Relaxed structures: Cmcm ZrGe2(021) on R-3m Sb2Te3(0001)

3 cells of ZrGe2(021) on 6 of Sb2Te3(0001), with [1-12] along [1-210]; the film is strained by +0.9% and −2.3% in the plane and +0.7% along its normal. The learned potential PET-MAD placed the film on the substrate, for up to three pairs of terminations. DFT then relaxed up to 6 Å on each side of the interface, with the rest of the substrate held and the rest of the film rigid, and the same atoms of each slab alone.

The interface (48 Ge, 36 Sb, 54 Te and 24 Zr atoms), relaxed in r2SCAN+rVV10:
162
Lattice="-8.5641 0 0 2.141 -11.1251 0 0 0 56" pbc="T T F"
Te -4.277 -7.417 6.614
Te 0.005 -7.417 6.614
Te -6.418 -3.708 6.614
Te -2.136 -3.708 6.614
Te -8.559 0 6.614
Te -4.277 0 6.614
Sb -4.278 -9.886 8.306
Sb 0.004 -9.886 8.306
Sb -6.419 -6.177 8.306
Sb -2.137 -6.177 8.306
Sb -4.278 -2.469 8.306
Sb 0.004 -2.469 8.306
Te -6.421 -8.651 10.278
Te -2.139 -8.651 10.278
Te -4.28 -4.942 10.278
Te 0.002 -4.942 10.278
Te -6.421 -1.234 10.278
Te -2.139 -1.234 10.278
Sb -4.282 -7.417 12.245
Sb 0 -7.417 12.245
Sb -6.423 -3.708 12.245
Sb -2.141 -3.708 12.245
Sb -4.282 0 12.245
Sb 0 0 12.245
Te -4.282 -9.889 13.946
Te 0 -9.889 13.946
Te -6.423 -6.181 13.946
Te -2.141 -6.181 13.946
Te -4.282 -2.472 13.946
Te 0 -2.472 13.946
Te -6.423 -8.653 16.975
Te -2.141 -8.653 16.975
Te -4.282 -4.944 16.975
Te 0 -4.944 16.975
Te -6.423 -1.236 16.975
Te -2.141 -1.236 16.975
Sb -4.282 -7.417 18.676
Sb 0 -7.417 18.676
Sb -6.423 -3.708 18.676
Sb -2.141 -3.708 18.676
Sb -4.282 0 18.676
Sb 0 0 18.676
Te -4.282 -9.889 20.65
Te 0 -9.889 20.65
Te -6.423 -6.181 20.65
Te -2.141 -6.181 20.65
Te -4.282 -2.472 20.65
Te 0 -2.472 20.65
Sb -6.423 -8.653 22.624
Sb -2.141 -8.653 22.624
Sb -4.282 -4.944 22.624
Sb 0 -4.944 22.624
Sb -6.423 -1.236 22.624
Sb -2.141 -1.236 22.624
Te -4.282 -7.417 24.325
Te 0 -7.417 24.325
Te -6.423 -3.708 24.325
Te -2.141 -3.708 24.325
Te -4.282 0 24.325
Te 0 0 24.325
Te -4.282 -9.889 27.354
Te 0 -9.889 27.354
Te -6.423 -6.181 27.354
Te -2.141 -6.181 27.354
Te -4.282 -2.472 27.354
Te 0 -2.472 27.354
Sb -6.423 -8.653 29.055
Sb -2.141 -8.653 29.055
Sb -4.282 -4.944 29.055
Sb 0 -4.944 29.055
Sb -6.423 -1.236 29.055
Sb -2.141 -1.236 29.055
Te -4.356 -7.411 30.973
Te -6.428 -3.647 31.011
Te -8.519 -0.013 30.997
Te -4.22 -0.042 31.035
Te -0.077 -7.445 31.079
Te -2.171 -3.685 31.078
Sb 0.018 -9.938 32.936
Sb -2.124 -6.254 32.914
Sb -6.356 -6.134 32.927
Sb -4.234 -9.898 32.953
Sb -0.09 -2.492 33.006
Sb -4.342 -2.498 33.265
Te -6.25 -8.535 34.615
Te -0.146 -5.001 34.646
Te -2.028 -8.694 34.693
Te -6.482 -1.099 34.789
Te -2.143 -1.26 34.855
Te -4.536 -4.868 35.016
Ge 1.811 -10.389 36.921
Ge 1.119 -6.693 36.939
Ge 0.436 -2.999 36.929
Ge -4.022 -0.028 37.182
Ge -2.647 -7.448 37.258
Ge -3.211 -3.814 37.319
Zr -6.733 -0.709 37.938
Zr -5.327 -8.135 38.005
Zr -6.009 -4.44 37.995
Zr -1.626 -1.506 38.114
Zr -0.224 -8.914 38.235
Zr -0.927 -5.237 38.192
Ge -3.005 -9.534 38.793
Ge -4.428 -2.103 38.751
Ge -3.748 -5.828 38.886
Ge -6.425 -10.317 39.376
Ge -7.145 -6.596 39.392
Ge -7.847 -2.879 39.377
Ge -0.19 -10.881 40.178
Ge -0.913 -7.15 40.21
Ge -1.618 -3.438 40.178
Ge -4.214 -7.879 40.638
Ge -4.935 -4.147 40.627
Ge -5.645 -0.456 40.617
Zr -6.923 -8.483 41.372
Zr -7.64 -4.767 41.372
Zr -8.351 -1.066 41.378
Zr -1.953 -9.32 41.616
Zr -2.675 -5.6 41.627
Zr -3.384 -1.899 41.612
Ge -4.665 -9.913 42.33
Ge -5.378 -6.205 42.33
Ge -6.092 -2.497 42.33
Ge 0.549 -10.642 42.718
Ge -0.164 -6.933 42.718
Ge -0.878 -3.225 42.718
Ge -2.485 -7.509 43.638
Ge -3.198 -3.801 43.638
Ge -3.912 -0.092 43.638
Ge -5.835 -8.237 44.024
Ge -6.549 -4.529 44.024
Ge -7.263 -0.82 44.024
Zr 0.027 -8.838 44.713
Zr -0.686 -5.13 44.713
Zr -1.4 -1.421 44.713
Zr -3.577 -9.672 44.958
Zr -4.291 -5.963 44.958
Zr -5.005 -2.255 44.958
Ge -6.288 -10.27 45.711
Ge -7.002 -6.562 45.711
Ge -7.715 -2.854 45.711
Ge -0.972 -10.993 46.169
Ge -1.686 -7.285 46.169
Ge -2.4 -3.577 46.169
Ge -4.036 -7.847 46.991
Ge -4.75 -4.139 46.991
Ge -5.463 -0.43 46.991
Ge 1.03 -8.593 47.556
Ge 0.317 -4.884 47.556
Ge -0.397 -1.176 47.556
Zr -1.703 -9.242 48.145
Zr -2.417 -5.534 48.145
Zr -3.13 -1.825 48.145
Zr -5.213 -10.034 48.325
Zr -5.927 -6.325 48.325
Zr -6.64 -2.617 48.325
Ge 0.691 -10.575 49.16
Ge -0.023 -6.866 49.16
Ge -0.737 -3.158 49.16
Ge -3.804 -7.795 49.464
Ge -4.518 -4.087 49.464
Ge -5.232 -0.379 49.464

The strained slab of Cmcm ZrGe2(021) alone (48 Ge and 24 Zr atoms), relaxed in r2SCAN+rVV10:
72
Lattice="-8.5641 0 0 2.141 -11.1251 0 0 0 25.6" pbc="T T F"
Ge 1.82 -10.34 6.528
Ge 1.107 -6.632 6.528
Ge 0.393 -2.923 6.528
Ge -2.669 -7.544 6.792
Ge -3.382 -3.837 6.792
Ge -4.096 -0.127 6.792
Zr -5.326 -8.099 7.666
Zr -6.04 -4.391 7.666
Zr -6.754 -0.682 7.666
Zr -0.253 -8.898 7.842
Zr -0.967 -5.189 7.841
Zr -1.68 -1.481 7.842
Ge -3.002 -9.549 8.417
Ge -3.716 -5.841 8.418
Ge -4.429 -2.132 8.417
Ge -6.512 -10.297 8.973
Ge -7.225 -6.589 8.973
Ge -7.939 -2.88 8.973
Ge -0.265 -10.847 9.812
Ge -0.979 -7.139 9.812
Ge -1.693 -3.43 9.812
Ge -4.243 -7.852 10.269
Ge -4.957 -4.143 10.268
Ge -5.671 -0.435 10.268
Zr 1.614 -8.455 10.994
Zr 0.9 -4.747 10.994
Zr 0.187 -1.039 10.994
Zr -1.987 -9.296 11.265
Zr -2.701 -5.588 11.266
Zr -3.414 -1.88 11.265
Ge -4.691 -9.893 11.957
Ge -5.405 -6.185 11.957
Ge -6.119 -2.477 11.957
Ge 0.523 -10.622 12.345
Ge -0.191 -6.913 12.345
Ge -0.905 -3.205 12.345
Ge -2.511 -7.489 13.265
Ge -3.225 -3.781 13.265
Ge -3.939 -0.072 13.265
Ge -5.862 -8.217 13.651
Ge -6.575 -4.509 13.651
Ge -7.289 -0.8 13.651
Zr 0 -8.818 14.341
Zr -0.713 -5.11 14.341
Zr -1.427 -1.401 14.341
Zr -3.604 -9.652 14.585
Zr -4.318 -5.943 14.585
Zr -5.031 -2.235 14.585
Ge -6.315 -10.25 15.338
Ge -7.028 -6.542 15.338
Ge -7.742 -2.834 15.338
Ge -0.999 -10.973 15.796
Ge -1.713 -7.265 15.796
Ge -2.426 -3.557 15.796
Ge -4.063 -7.827 16.618
Ge -4.776 -4.119 16.618
Ge -5.49 -0.41 16.618
Ge 1.004 -8.573 17.183
Ge 0.29 -4.864 17.183
Ge -0.424 -1.156 17.183
Zr -1.73 -9.222 17.772
Zr -2.443 -5.514 17.772
Zr -3.157 -1.806 17.772
Zr -5.24 -10.014 17.952
Zr -5.953 -6.305 17.952
Zr -6.667 -2.597 17.952
Ge 0.664 -10.555 18.787
Ge -0.05 -6.846 18.787
Ge -0.764 -3.138 18.787
Ge -3.831 -7.776 19.091
Ge -4.545 -4.067 19.091
Ge -5.259 -0.359 19.091
